Relaxed structures: amorphous SiO2/HfO2 with an oxide layer of 50% Al and 50% Tb

Each slab has the added oxide between SiO2 below and HfO2 above. Learned potentials melted, quenched and relaxed it. DFT then relaxed only its middle, for up to 12 steps.

A slab (Al4Hf24O108Si24Tb4), relaxed in r2SCAN:
164
Lattice="10.5 0 0 0 10.5 0 0 0 29" pbc="T T F"
O 3.771 7.743 5.372
O 9.585 5.311 5.475
O 9.933 0.17 5.65
O 9.465 2.635 5.598
O 1.26 6.575 5.649
O 1.648 9.165 5.75
O 5.697 9.625 5.652
O 7.476 1.032 6.013
O 9.752 8.157 6.028
O 6.062 6.858 6.143
Si 2.315 7.725 6.068
Si 10.224 6.617 6.213
Si 5.131 8.196 6.159
O 4.958 1.707 6.349
Si 9.016 1.282 6.366
Si 9.757 3.975 6.403
Si 0.182 9.459 6.366
Si 6.038 0.501 6.475
O 5.662 4.224 6.717
O 0.708 3.971 7.121
Si 4.71 3.021 7.287
O 3.136 3.356 7.315
Si 5.891 5.716 7.317
O 8.655 4.036 7.592
O 2.402 7.455 7.678
O 4.741 8.423 7.73
O 9.818 6.382 7.785
O 0.458 9.829 7.942
O 6.136 0.165 8.035
O 9.345 1.273 7.987
Si 1.774 3.389 8.186
O 4.539 5.926 8.209
O 7.151 5.95 8.306
Si 8.667 5.42 8.426
Si 3.788 7.325 8.485
O 1.317 1.88 8.617
Si 0.189 0.711 8.775
O 5.104 2.772 8.831
O 2.023 4.465 9.375
Si 5.887 10.352 9.576
O 4.298 10.029 9.903
O 8.795 5.211 10.05
O 3.185 6.992 9.973
O 6.688 9.008 10.067
O 0.167 0.509 10.347
O 6.323 1.165 10.432
Si 5.635 2.652 10.359
Si 2.375 5.627 10.46
O 6.696 3.797 10.753
O 0.941 6.09 11.069
O 6.68 6.431 11.055
Si 7.611 5.067 11.209
O 4.346 2.718 11.331
Si 6.392 7.979 11.304
Si 3.919 9.598 11.425
O 9.964 8.971 11.559
O 2.237 9.708 11.57
Si 0.593 10.12 11.608
O 3.187 4.996 11.698
O 4.837 8.248 11.756
O 4.493 0.14 12.5
Si 3.611 3.633 12.476
O 7.409 8.459 12.522
Si 0.714 6.314 12.641
O 8.118 4.92 12.73
Si 9.032 8.466 12.785
O 9.669 6.955 12.868
O 0.438 0.402 13.001
O 2.356 2.812 13.125
O 1.887 7.286 13.137
Tb 2.611 0.675 13.607
O 0.407 5.034 13.596
O 4.621 3.965 13.677
Al 9.166 5.454 14.067
O 9.194 9.277 14.148
O 3.554 8.93 14.448
Tb 5.501 9.94 14.458
Si 2.327 7.892 14.606
Al 10.217 0.249 14.778
O 4.182 1.097 15.144
O 9.443 1.815 15.065
Tb 0.809 3.237 15.101
O 1.038 8.73 15.078
O 6.656 2.562 15.265
O 1.345 0.976 15.35
Hf 4.804 3.054 15.427
O 9.218 6.731 15.365
O 9.234 4.274 15.498
O 2.616 6.628 15.545
Al 9.99 8.298 15.823
Al 8.213 2.771 15.923
O 2.789 3.537 16.051
O 6.521 10.039 16.284
O 9.665 9.976 16.382
O 4.936 4.654 16.762
Hf 2.952 5.363 16.991
Tb 2.632 0.982 17.21
Hf 9.455 5.633 17.206
O 0.892 4.906 17.273
O 7.677 4.355 17.394
O 0.03 7.522 17.387
O 4.648 2.085 17.53
O 8.043 1.778 17.556
O 0.683 2.262 17.559
O 4.419 6.891 17.728
O 7.789 6.953 17.675
Hf 5.976 0.494 17.857
Hf 9.893 0.667 17.976
Hf 6.16 5.754 17.967
O 4.128 9.976 17.999
O 1.192 10.152 18.308
O 2.856 4.514 18.919
O 9.593 4.436 19.043
Hf 7.906 3.184 19.138
Hf 0.934 3.523 19.07
Hf 4.416 8.337 19.106
Hf 0.667 8.391 19.107
O 6.331 9.527 19.147
O 9.32 9.651 19.147
Hf 4.375 3.162 19.227
Hf 7.904 8.245 19.241
O 6.058 4.385 19.394
O 2.528 7.623 19.539
O 6.17 1.845 19.615
O 2.629 2.034 19.553
O 9.602 1.943 19.663
O 6.098 7.079 19.664
O 9.6 7.143 19.74
O 0.847 3.106 21.288
O 4.353 3.105 21.282
O 7.851 3.106 21.285
O 0.852 8.357 21.298
O 4.354 8.357 21.298
O 7.855 8.36 21.299
O 0.851 0.579 21.485
O 4.351 0.578 21.484
O 7.851 0.579 21.492
O 0.853 5.831 21.485
O 4.353 5.831 21.481
O 7.852 5.833 21.486
Hf 2.602 1.695 21.768
Hf 6.101 1.694 21.77
Hf 9.601 1.696 21.774
Hf 2.603 6.948 21.779
Hf 6.102 6.949 21.778
Hf 9.603 6.949 21.78
Hf 0.851 4.359 22.872
Hf 4.351 4.358 22.866
Hf 7.85 4.358 22.87
Hf 0.851 9.613 22.881
Hf 4.351 9.612 22.881
Hf 7.852 9.611 22.884
O 2.603 3.066 23.237
O 6.1 3.064 23.239
O 9.598 3.066 23.245
O 2.601 0.262 23.302
O 6.098 0.259 23.306
O 9.602 0.261 23.306
O 2.603 5.507 23.299
O 6.099 5.505 23.299
O 9.601 5.506 23.3
O 2.602 8.319 23.252
O 6.103 8.316 23.254
O 9.604 8.318 23.255

A slab (Al4Hf24O108Si24Tb4), relaxed in r2SCAN:
164
Lattice="10.5 0 0 0 10.5 0 0 0 29" pbc="T T F"
O 0.125 0.099 5.306
O 0.422 7.996 5.364
O 2.744 9.601 5.513
O 8.546 9.056 5.61
O 8.246 1.367 5.73
Si 1.164 9.407 5.772
O 7.656 3.997 5.915
O 8.871 6.288 5.873
Si 9.131 0.048 6.013
Si 9.46 7.758 6.093
O 6.388 6.367 6.45
O 4.395 0.877 6.463
O 4.925 8.612 6.528
Si 7.702 5.45 6.649
Si 7.792 2.586 6.72
Si 3.871 9.848 6.698
O 3.899 6.18 7.17
Si 5.206 7.167 7.211
O 3.931 3.467 7.274
O 6.352 2.299 7.374
O 1.158 9.436 7.383
Si 4.771 2.083 7.506
O 9.299 10.493 7.642
O 9.624 7.905 7.729
O 8.867 2.793 7.931
Si 3.706 4.853 8.106
Si 10.282 9.322 8.19
O 7.91 5.144 8.255
O 3.472 9.816 8.286
O 2.251 5.004 8.805
O 5.641 7.363 8.776
O 4.45 1.598 9.019
Si 8.786 3.986 9.042
O 4.805 4.986 9.317
O 10.257 4.358 9.532
Si 3.849 0.214 9.569
O 0.201 9.309 9.744
Si 1.097 5.201 9.932
Si 5.125 6.442 10.036
O 0.474 6.732 9.995
O 7.851 3.234 10.159
O 2.473 0.443 10.432
O 5.006 10.349 10.671
O 3.816 7.017 10.774
Si 0.083 8.056 10.764
O 8.474 0.571 11.021
O 6.245 6.279 11.222
Si 8.011 2.133 11.335
O 1.706 4.896 11.359
O 9.109 8.343 11.411
Si 2.448 1.16 11.873
Si 5.255 0.835 11.966
O 6.521 1.823 11.97
Si 8.892 9.87 12.038
O 1.197 2.057 12.135
O 1.163 8.073 12.111
O 3.907 1.776 12.152
O 9.154 2.856 12.216
O 10.441 10.249 12.45
Tb 2.836 6.305 12.476
Si 6.137 6.203 12.843
Si 0.006 2.675 13.094
O 2.424 10.315 13.052
Si 1.024 9.336 13.169
O 5.13 10.277 13.201
O 7.354 5.188 13.317
O 4.706 5.688 13.445
O 8.027 9.761 13.36
O 6.269 7.603 13.697
O 0.663 3.971 13.784
Si 3.827 9.782 14.032
O 3.495 8.221 14.166
O 10.022 1.688 14.254
Al 7.491 8.674 14.609
O 0.704 8.995 14.693
Si 7.896 5.44 14.823
O 8.322 7.033 14.874
O 3.825 0.125 15.382
O 9.223 4.762 15.433
Al 0.377 3.992 15.502
Tb 4.978 7.055 15.613
O 5.788 2.25 15.746
O 6.623 5.238 15.849
O 6.202 9.338 15.784
Tb 10.208 0.427 15.869
Tb 10.24 7.22 15.888
Al 5.425 0.56 16.062
O 1.172 5.483 16.117
O 8.717 9.185 16.053
O 0.939 2.517 16.364
Al 5.22 3.797 16.414
O 4.055 5.266 16.538
O 4.012 3.026 17.611
O 6.378 7.319 17.649
O 1.022 0.172 17.686
O 6.309 0.495 17.701
O 8.89 0.736 17.697
O 8.935 7.125 17.739
O 1.08 7.639 17.669
O 3.656 7.636 17.7
Hf 7.46 9.122 17.729
Hf 2.339 5.802 17.764
Hf 2.192 2.074 17.927
O 6.334 3.874 17.896
O 3.555 0.315 17.962
O 8.907 3.865 18.057
Hf 7.547 5.583 18.209
Hf 7.562 2.206 18.297
O 1.684 3.988 18.349
Hf 2.306 9.18 18.316
Hf 4.969 7.368 19.322
Hf 4.933 0.408 19.411
Hf 10.112 0.378 19.359
Hf 4.784 3.792 19.374
Hf 10.405 3.99 19.433
Hf 10.15 7.444 19.375
O 6.018 9.141 19.378
O 0.741 2.058 19.458
O 0.816 5.847 19.454
O 8.717 9.172 19.526
O 3.574 5.614 19.602
O 6.094 5.658 19.601
O 6.067 2.119 19.684
O 0.81 9.165 19.729
O 8.723 2.005 19.903
O 3.487 2.144 19.879
O 8.788 5.698 19.865
O 3.541 9.072 19.893
O 4.644 0.377 21.483
O 9.896 0.378 21.494
O 4.644 3.883 21.488
O 9.895 3.88 21.495
O 4.643 7.376 21.485
O 9.896 7.375 21.494
O 2.117 0.376 21.681
O 7.368 0.378 21.684
O 2.114 3.88 21.675
O 7.369 3.878 21.685
O 2.114 7.374 21.681
O 7.368 7.378 21.687
Hf 3.233 2.129 21.962
Hf 8.486 2.127 21.975
Hf 3.234 5.628 21.967
Hf 8.486 5.63 21.979
Hf 3.232 9.126 21.965
Hf 8.484 9.128 21.977
Hf 0.651 0.376 23.076
Hf 5.894 0.376 23.069
Hf 0.652 3.877 23.076
Hf 5.898 3.878 23.072
Hf 0.649 7.375 23.079
Hf 5.893 7.377 23.073
O 4.601 2.129 23.437
O 9.856 2.128 23.449
O 4.6 5.636 23.446
O 4.601 9.129 23.438
O 9.857 9.129 23.448
O 1.799 2.13 23.492
O 7.042 2.127 23.496
O 1.798 5.623 23.499
O 7.042 5.626 23.5
O 9.853 5.633 23.455
O 1.799 9.124 23.498
O 7.043 9.128 23.5

A slab (Al4Hf24O108Si24Tb4), relaxed in r2SCAN:
164
Lattice="10.5 0 0 0 10.5 0 0 0 29" pbc="T T F"
O 7.008 1.477 5.294
O 7.602 4.289 5.327
O 7.91 9.407 5.38
O 3.692 1.853 5.495
O 3.615 4.779 5.595
O 8.846 6.849 5.553
O 2.352 7.379 5.67
O 5.194 10.15 5.698
O 0.074 8.82 5.903
Si 6.789 10.482 5.939
O 2.514 9.981 5.996
Si 7.038 2.917 6.064
Si 9.007 8.393 6.105
Si 3.836 0.393 6.248
Si 3.943 3.288 6.249
Si 7.943 5.652 6.2
Si 2.973 6.073 6.417
Si 1.629 8.667 6.391
O 6.534 6.389 6.512
O 5.534 3.272 6.605
O 8.116 2.613 7.23
O 1.665 5.462 7.168
O 4.109 6.675 7.423
O 2.869 3.189 7.479
O 8.678 5.124 7.564
O 6.96 10.434 7.559
O 8.649 8.45 7.704
O 0.127 3.354 7.782
Si 5.672 6.67 7.843
O 3.984 0.674 7.854
Si 1.584 4.051 7.947
O 1.655 8.47 8.017
Si 9.042 3.619 8.078
O 6.181 8.06 8.539
Si 7.398 9.168 8.48
O 5.913 5.393 8.811
Si 4.086 0.987 9.426
O 4.682 2.589 9.443
O 1.479 4.782 9.408
Si 1.614 9.39 9.425
O 0.125 10.098 9.356
O 9.024 3.393 9.665
O 2.647 0.153 9.753
O 8.046 9.742 9.834
Si 5.109 4.173 9.884
Si 9.457 10.264 10.429
O 5.107 0.286 10.464
O 3.653 4.554 10.545
O 1.206 2.759 10.686
O 1.562 8.393 10.691
Si 10.065 2.788 10.759
Si 2.086 4.204 10.768
O 9.527 1.283 11.007
O 6.103 4.189 11.156
O 9.716 9.359 11.83
Si 5.627 10.25 11.915
O 9.739 3.767 12.042
O 7.184 0.12 12.097
Al 0.557 8.074 12.053
O 1.635 4.841 12.185
O 5.338 8.707 12.18
O 10.257 6.562 12.318
Si 5.668 4.367 12.749
Si 0.105 5.058 12.762
O 4.522 3.206 12.986
Al 8.406 9.884 13.007
O 5.144 5.817 13.143
O 4.926 0.533 13.194
O 2.215 1.869 13.396
O 1.298 8.633 13.603
O 6.935 4.05 13.669
O 9.202 0.729 13.887
Si 3.41 2.704 14.025
Tb 8.68 3.075 14.033
Tb 5.463 7.683 14.012
O 7.879 8.528 14.011
Tb 0.94 0.409 14.271
O 10.241 4.688 14.27
Si 5.392 0.689 14.737
O 2.948 4.011 14.862
O 3.326 7.269 14.885
O 6.888 1.25 14.99
Si 1.991 8.203 15.046
O 4.15 1.726 15.261
O 5.203 9.753 15.507
Al 8.501 0.627 15.641
O 2.148 9.655 15.777
O 9.84 9.72 15.761
Hf 2.62 5.532 15.935
Hf 8.424 8.171 15.893
O 1.104 7.196 15.981
O 1.32 1.638 16.082
O 9.158 2.249 16.091
O 6.581 7.343 16.349
O 7.642 9.834 16.64
O 1.077 4.739 16.87
Hf 2.961 1.157 17.157
Hf 0.163 2.868 17.323
O 3.937 5.205 17.452
Hf 5.839 9.434 17.503
O 4.953 0.821 17.712
O 9.366 7.694 17.705
Tb 0.517 9.469 17.673
O 4.311 8.083 17.757
O 9.399 4.403 18.105
Hf 5.638 6.331 18.131
O 10.203 1.042 18.168
O 2.384 2.728 18.2
Hf 0.223 6.017 18.292
O 2.465 10.185 18.425
O 1.443 7.718 18.77
O 6.604 7.962 18.88
O 6.944 5.209 18.953
O 7.117 10.433 19.067
Hf 3.223 4.391 19.345
O 7.225 2.499 19.361
Hf 3.213 8.409 19.382
Hf 8.767 1.079 19.529
Al 8.233 4.091 19.524
O 1.468 5.092 19.472
Hf 5.602 1.241 19.557
Hf 8.437 8.033 19.554
O 4.271 6.318 19.802
O 9.611 9.651 19.893
O 4.491 2.866 19.972
O 9.593 2.863 20.037
O 9.498 6.383 19.962
O 4.618 9.858 19.98
O 8.39 1.041 21.61
O 3.14 1.058 21.611
O 8.39 4.542 21.605
O 3.141 4.552 21.604
O 8.39 8.045 21.608
O 3.14 8.061 21.608
O 5.67 1.05 21.804
O 0.419 1.052 21.806
O 0.419 4.549 21.806
O 5.669 4.549 21.8
O 0.417 8.054 21.808
O 5.669 8.053 21.802
Hf 4.554 2.8 22.089
Hf 9.805 2.799 22.092
Hf 4.557 6.301 22.086
Hf 9.807 6.298 22.091
Hf 4.553 9.802 22.093
Hf 9.803 9.801 22.095
Hf 7.139 1.044 23.195
Hf 1.89 1.054 23.198
Hf 7.142 4.544 23.19
Hf 1.895 4.552 23.193
Hf 7.14 8.045 23.193
Hf 1.892 8.055 23.195
O 0.744 2.804 23.622
O 3.188 2.808 23.566
O 5.993 2.798 23.617
O 8.434 2.793 23.563
O 0.75 6.304 23.617
O 3.19 6.304 23.558
O 5.997 6.298 23.614
O 8.439 6.289 23.563
O 0.743 9.806 23.624
O 3.185 9.806 23.568
O 5.992 9.797 23.621
O 8.434 9.79 23.569

A slab (Al4Hf24O108Si24Tb4), relaxed in r2SCAN:
164
Lattice="10.5 0 0 0 10.5 0 0 0 29" pbc="T T F"
O 9.705 2.914 5.35
O 0.666 5.363 5.268
O 2.442 7.147 5.638
O 4.953 0.424 5.708
O 10.183 0.298 5.777
O 7.594 1.298 5.788
O 0.193 8.203 5.874
O 2.316 9.972 5.875
Si 9.18 1.547 6.127
Si 10.303 4.247 6.083
O 4.221 5.457 6.116
Si 0.956 6.766 6.091
O 5.508 2.968 6.244
O 4.506 8.368 6.336
Si 0.749 9.684 6.34
Si 6.073 1.426 6.391
O 6.653 5.391 6.381
Si 3.874 9.891 6.411
O 9.153 5.271 6.542
Si 3.725 6.947 6.574
Si 5.353 4.503 6.761
O 0.578 3.699 7.405
Si 7.882 5.614 7.387
O 9.308 1.839 7.725
O 0.909 6.389 7.69
O 6.154 0.969 7.956
O 7.91 7.113 8.037
O 0.769 9.697 7.973
O 3.804 10.355 7.975
O 3.369 6.848 8.17
O 5.13 4.514 8.382
Si 10.492 2.656 8.5
O 7.689 4.542 8.608
Si 4.909 0.551 8.925
O 1.204 1.643 8.878
Si 2.011 6.292 8.876
Si 0.942 0.057 9.321
Si 6.348 4.768 9.493
O 2.065 4.886 9.641
Si 7.772 7.428 9.651
O 9.91 3.29 9.84
O 4.603 1.844 9.867
O 7.435 8.997 9.871
O 5.101 9.827 9.948
O 6.63 6.302 10.104
O 1.733 7.391 10.062
O 2.128 10.001 10.277
O 10.138 10.086 10.262
O 9.19 7.483 10.553
O 6.272 3.696 10.679
Si 6.445 9.86 10.83
O 6.811 0.958 10.969
Si 5.7 2.201 11.044
Si 2.128 8.583 11.06
O 1.653 2.834 11.25
Si 2.026 4.449 11.228
Si 0.039 3.175 11.329
Si 9.742 8.867 11.266
O 0.448 4.774 11.837
O 3.248 5.023 12.013
O 3.346 8.471 12.02
O 0.721 8.496 12.137
O 6.179 9.116 12.204
O 9.535 2.583 12.368
O 5.175 2.303 12.54
O 8.828 9.365 12.486
Al 4.713 8.815 13.041
O 6.921 5.823 13.262
Tb 4.704 5.374 13.539
Tb 9.454 4.263 13.756
Al 0.893 8.26 14.05
Si 8.478 9.452 14.087
O 4.459 7.478 14.156
O 4.664 10.056 14.285
Tb 5.735 1.526 14.422
O 7.535 8.198 14.518
O 7.99 0.385 14.594
Si 7.322 6.6 14.584
O 0.91 6.653 14.839
O 9.945 9.061 14.78
O 7.863 2.955 14.895
O 5.447 3.851 15.01
O 1.893 9.254 15.03
O 0.016 3.171 15.129
O 2.969 4.959 15.166
O 8.624 5.823 15.247
O 3.73 1.874 15.499
Hf 3.805 8.821 15.712
O 6.243 6.234 15.795
Hf 9.35 1.837 15.917
Si 2.021 6.05 15.919
O 0.915 0.941 16.308
Hf 7.077 4.143 16.346
Al 0.326 9.778 16.328
Hf 3.971 3.668 16.381
O 2.981 7.165 16.542
Al 2.61 1.184 16.694
O 5.417 8.82 17.008
O 9.257 0.025 17.064
O 1.168 5.291 17.146
Tb 9.669 6.649 17.135
O 3.277 10.152 17.24
O 8.656 3.111 17.315
O 5.803 2.968 17.401
O 0.557 8.431 17.443
Hf 6.479 7.167 17.618
O 8.144 8.147 17.706
O 2.944 2.562 17.814
O 7.651 5.431 17.902
O 4.376 4.945 18.01
Hf 4.586 9.55 18.842
Hf 8.328 9.948 18.862
O 7.981 1.357 19.148
O 5.195 7.38 19.079
O 4.79 0.942 19.175
Hf 4.555 2.793 19.238
Hf 1.104 4.886 19.2
O 10.413 6.474 19.199
Hf 8.083 3.241 19.306
Hf 1.075 8.194 19.399
O 2.374 6.516 19.53
Hf 4.189 5.89 19.733
O 6.51 9.466 19.667
O 9.928 3.904 19.817
O 2.823 9.17 19.828
O 6.194 3.93 19.923
O 9.937 9.336 19.874
O 2.938 4.064 19.962
O 1.079 7.862 21.54
O 8.073 7.863 21.544
O 1.071 2.612 21.558
O 4.574 2.609 21.553
O 8.072 2.613 21.553
O 4.574 7.861 21.551
O 1.079 5.137 21.742
O 4.576 5.137 21.743
O 8.076 5.14 21.741
O 1.077 10.392 21.737
O 4.578 10.388 21.75
O 8.075 10.39 21.744
Hf 2.827 4.021 22.037
Hf 6.326 4.023 22.032
Hf 9.825 4.025 22.038
Hf 2.826 9.274 22.029
Hf 6.327 9.275 22.034
Hf 9.826 9.278 22.023
Hf 1.075 1.357 23.138
Hf 4.577 1.36 23.139
Hf 8.076 1.362 23.137
Hf 1.079 6.614 23.126
Hf 4.578 6.608 23.134
Hf 8.077 6.613 23.129
O 2.826 2.654 23.513
O 6.324 2.654 23.508
O 9.819 2.658 23.515
O 2.821 7.906 23.504
O 6.329 7.903 23.506
O 9.827 7.908 23.494
O 2.822 0.211 23.557
O 6.329 0.212 23.565
O 9.828 0.213 23.554
O 2.829 5.463 23.558
O 6.327 5.462 23.557
O 9.828 5.468 23.556

A slab (Al4Hf24O108Si24Tb4), relaxed in r2SCAN:
164
Lattice="10.5 0 0 0 10.5 0 0 0 29" pbc="T T F"
O 6.724 8.22 5.129
O 9.567 7.525 5.151
O 1.742 6.793 5.606
O 4.538 7.1 5.65
Si 8.147 7.855 5.919
Si 0.199 6.823 6.129
Si 5.357 8.448 6.068
O 7.968 3.675 6.299
O 10.166 5.298 6.378
Si 3.17 6.574 6.379
O 4.016 9.436 6.41
O 6.979 1.038 6.591
O 5.403 3.307 6.579
O 3.407 5.007 6.63
O 8.493 9.266 6.701
O 7.877 6.436 6.763
Si 6.842 2.643 6.927
Si 8.683 5.002 6.985
O 6.141 8.973 7.425
Si 7.304 10.127 7.412
Si 4.506 4.257 7.546
O 0.11 7.643 7.531
O 3.148 7.397 7.783
Si 3.329 9.028 7.858
O 1.824 9.548 8.108
O 6.963 2.756 8.537
O 5.345 5.358 8.459
O 3.683 3.305 8.557
O 8.854 4.557 8.558
Si 0.592 8.653 8.695
O 7.638 0.006 8.939
O 9.391 1.949 9.184
O 4.172 9.455 9.174
O 10.077 9.801 9.178
Si 8.348 3.212 9.305
Si 9.053 0.415 9.642
O 0.698 7.704 9.986
Si 3.872 2.957 10.124
Si 5.096 5.74 10.067
O 4.177 7.104 10.398
O 4.988 1.79 10.485
Si 4.39 8.798 10.636
O 8.139 3.72 10.825
O 4.213 4.5 10.754
O 1.207 5.211 10.752
O 6.536 5.827 10.795
O 2.704 2.086 10.885
Si 0.285 6.476 10.998
O 9.112 6.303 11.204
O 9.061 0.339 11.251
O 3.503 9.949 11.429
Si 7.887 5.193 11.495
O 5.737 8.733 11.53
Si 3.888 1.06 11.555
Tb 2.581 5.781 12.414
O 0.751 7.03 12.497
Si 9.408 0.872 12.736
O 0.082 1.996 12.777
O 4.324 1.429 13.024
O 2.488 3.643 13.111
O 7.798 5.016 13.084
Si 5.598 8.201 13.105
O 7.943 1.255 13.334
O 4.391 7.096 13.271
Tb 9.307 7.87 13.395
Si 1.11 2.932 13.648
O 7.088 7.772 13.563
O 9.949 10.09 13.626
O 0.201 4.251 13.987
O 4.957 9.424 13.977
O 5.218 4.88 14.329
Al 6.915 4.544 14.514
Tb 4.116 2.896 14.565
O 2.152 5.965 14.72
Si 7.454 1.41 14.893
O 1.695 2.099 14.919
O 6.714 2.843 14.982
Si 0.675 5.357 15.085
O 10.027 6.531 15.071
Si 4.909 10.12 15.416
Al 9.797 10.284 15.443
O 6.38 0.341 15.513
Tb 4.16 6.341 15.495
O 8.88 8.787 15.572
O 8.823 1.202 15.726
O 3.807 0.804 15.775
O 7.622 5.213 16.053
Al 2.081 1.06 16.316
O 0.846 10.242 16.291
O 3.979 4.219 16.494
O 0.686 4.601 16.487
Hf 8.599 7.034 16.507
O 4.56 8.904 16.475
O 6.993 7.739 17.622
O 1.797 2.208 17.707
O 2.057 7.697 17.798
Hf 7.666 4.399 18.033
O 5.871 5.513 18.04
O 9.321 5.688 17.983
O 9.557 8.145 18.008
O 2.707 10.333 18.119
O 9.478 0.08 18.198
Hf 0.861 9.251 18.246
Al 4.272 9.407 18.19
Hf 0.685 4.015 18.346
O 5.895 10.293 18.311
Hf 4.375 4.181 18.374
O 6.327 2.939 18.495
O 9.191 3.087 18.503
O 2.49 4.982 18.542
Hf 7.8 9.443 18.464
O 4.33 7.954 19.223
Hf 2.427 1.371 19.548
O 4.061 2.562 19.537
Hf 2.469 6.744 19.508
Hf 6.04 6.853 19.55
Hf 5.778 1.338 19.627
Hf 9.644 1.466 19.619
Hf 9.547 6.859 19.673
O 0.812 2.643 19.944
O 7.689 5.419 19.948
O 0.76 7.966 19.929
O 0.77 0.096 19.986
O 7.718 0.524 20.023
O 0.55 5.421 20.002
O 7.744 8.155 19.996
O 4.174 0.13 20.121
O 4.361 5.545 20.086
O 2.462 1.353 21.721
O 5.974 1.354 21.719
O 9.467 1.36 21.719
O 2.47 6.603 21.714
O 5.965 6.605 21.716
O 9.466 6.608 21.713
O 2.468 4.073 21.91
O 5.967 4.075 21.906
O 9.467 4.08 21.914
O 2.465 9.325 21.911
O 5.966 9.327 21.915
O 9.466 9.331 21.91
Hf 0.718 5.192 22.197
Hf 4.217 5.191 22.197
Hf 7.716 5.194 22.196
Hf 0.716 10.445 22.203
Hf 4.216 10.44 22.202
Hf 7.716 10.446 22.203
Hf 2.466 2.606 23.304
Hf 5.968 2.608 23.301
Hf 9.466 2.607 23.305
Hf 2.465 7.853 23.3
Hf 5.965 7.854 23.302
Hf 9.465 7.858 23.298
O 0.714 1.312 23.68
O 4.218 1.311 23.671
O 7.72 1.313 23.679
O 0.717 3.755 23.728
O 4.217 3.753 23.727
O 7.714 3.756 23.725
O 0.718 6.561 23.668
O 4.216 6.559 23.672
O 7.715 6.562 23.671
O 0.714 9.003 23.727
O 4.213 9.001 23.73
O 7.716 9.004 23.728

A slab (Al4Hf24O108Si24Tb4), relaxed in r2SCAN:
164
Lattice="10.5 0 0 0 10.5 0 0 0 29" pbc="T T F"
O 8.241 4.316 5.229
O 0.232 5.026 5.348
O 5.349 4.508 5.361
O 10.277 2.437 5.75
O 2.716 5.594 5.762
O 0.695 7.567 5.819
Si 9.689 3.949 5.934
Si 6.854 4.629 6.044
O 0.072 10.287 5.997
O 8.18 1.117 6.191
Si 1.188 6.043 6.166
O 2.595 9.152 6.178
Si 3.985 4.705 6.287
O 5.634 1.477 6.41
Si 9.772 1.103 6.549
O 3.477 3.138 6.526
Si 0.996 9.025 6.485
O 6.851 6.189 6.553
O 5.046 8.304 6.99
Si 7.044 1.832 7.106
Si 4.295 1.884 7.223
O 6.988 3.467 7.195
Si 3.743 9.258 7.327
O 3.729 0.395 7.54
O 4.532 5.652 7.537
Si 5.669 6.847 7.493
O 9.613 4.097 7.562
O 0.929 5.877 7.777
O 0.747 9.041 8.096
O 9.845 1.242 8.2
O 7.288 1.22 8.602
O 4.702 2.615 8.607
Si 10.188 5.199 8.6
O 3.22 8.6 8.72
O 8.946 6.193 8.884
O 6.398 7.083 8.918
Si 8.703 1.069 9.339
Si 1.645 8.44 9.341
O 2.958 3.843 9.707
Si 7.69 6.69 9.816
O 0.319 4.546 10.024
O 2.019 7.016 10.055
O 8.852 10.177 10.077
Si 4.407 2.873 10.187
O 0.558 8.896 10.515
O 8.622 2.161 10.576
O 5.925 2.255 10.611
Si 1.818 4.192 10.719
O 8.459 7.784 10.701
O 3.53 1.608 10.804
O 6.953 5.631 10.803
Si 9.496 9.01 10.981
O 4.416 6.696 11.284
O 4.715 4.138 11.355
Si 7.18 2.147 11.518
Si 2.806 6.837 11.468
Si 5.536 5.53 11.6
O 1.476 2.856 11.69
O 2.179 5.338 11.882
Si 2.612 1.615 12.118
Tb 9.792 3.451 12.285
O 1.932 0.179 12.395
O 7.09 0.79 12.406
O 7.557 3.402 12.443
O 2.438 7.99 12.533
O 9.349 9.25 12.572
O 9.215 5.199 13.235
O 5.809 5.526 13.19
Al 8.439 0.053 13.327
O 9.56 1.453 13.37
O 3.477 2.126 13.373
Si 2.508 9.45 13.388
O 4.005 9.808 13.781
Tb 4.08 4.173 13.86
Tb 5.438 0.891 14.222
Hf 7.364 4.455 14.285
O 5.794 3.122 14.53
Tb 9.831 6.882 14.531
O 1.465 9.264 14.609
O 0.614 3.059 14.668
O 7.466 10.169 14.706
Si 9.805 2.067 14.903
O 8.554 3.056 15.09
O 7.826 6.336 15.061
O 2.583 4.723 15.247
O 10.137 0.827 15.8
Si 1.199 4.165 15.773
O 0.029 5.308 15.921
Al 0.446 9.806 15.934
O 9.816 8.435 16.067
O 5.662 0.553 16.417
Al 6.996 9.836 16.36
O 5.79 5.365 16.48
Al 6.925 6.709 16.502
O 6.105 8.29 16.576
O 1.219 3.616 17.318
O 8.292 6.63 17.742
O 0.782 9.772 17.662
O 8.188 9.851 17.682
O 8.818 3.437 17.802
O 3.353 10.14 17.818
O 3.311 6.669 17.859
O 3.939 3.11 17.963
Hf 10.148 4.869 18.053
O 0.459 6.741 18.113
Hf 4.485 8.411 18.086
Hf 4.724 1.174 18.169
Hf 4.717 5.064 18.17
Hf 9.859 8.402 18.18
O 5.67 6.944 18.859
O 6.482 1.673 18.956
O 5.645 9.818 18.989
O 6.377 4.594 19.255
O 1.133 1.512 19.381
Hf 2.251 3.11 19.358
Hf 7.813 3.104 19.404
Hf 1.948 10.203 19.387
Hf 2.002 6.7 19.49
Hf 7.495 10.354 19.489
O 1.021 4.758 19.574
Hf 7.419 6.427 19.556
O 0.812 8.5 19.79
O 3.607 1.349 19.912
O 3.524 4.971 19.908
O 8.872 4.97 19.914
O 3.411 8.376 19.865
O 8.478 8.382 19.851
O 8.77 1.363 19.989
O 2.343 3.157 21.582
O 7.593 3.151 21.583
O 2.342 6.652 21.582
O 7.591 6.654 21.582
O 2.341 10.151 21.581
O 7.591 10.153 21.583
O 4.871 3.152 21.78
O 10.122 3.152 21.778
O 10.12 6.648 21.779
O 4.871 6.654 21.777
O 4.872 10.153 21.779
O 10.118 10.15 21.779
Hf 3.759 1.401 22.063
Hf 9.007 1.402 22.065
Hf 3.757 4.903 22.065
Hf 9.007 4.899 22.065
Hf 3.757 8.403 22.064
Hf 9.006 8.399 22.064
Hf 1.095 3.151 23.168
Hf 6.345 3.151 23.169
Hf 1.094 6.649 23.169
Hf 6.343 6.652 23.167
Hf 1.093 10.15 23.166
Hf 6.345 10.152 23.17
O 2.391 1.403 23.534
O 7.642 1.405 23.54
O 2.391 4.905 23.541
O 7.638 4.903 23.537
O 2.392 8.402 23.539
O 7.642 8.402 23.541
O 5.199 1.401 23.594
O 10.45 1.402 23.591
O 5.197 4.903 23.592
O 10.448 4.9 23.595
O 5.2 8.404 23.591
O 10.45 8.4 23.589
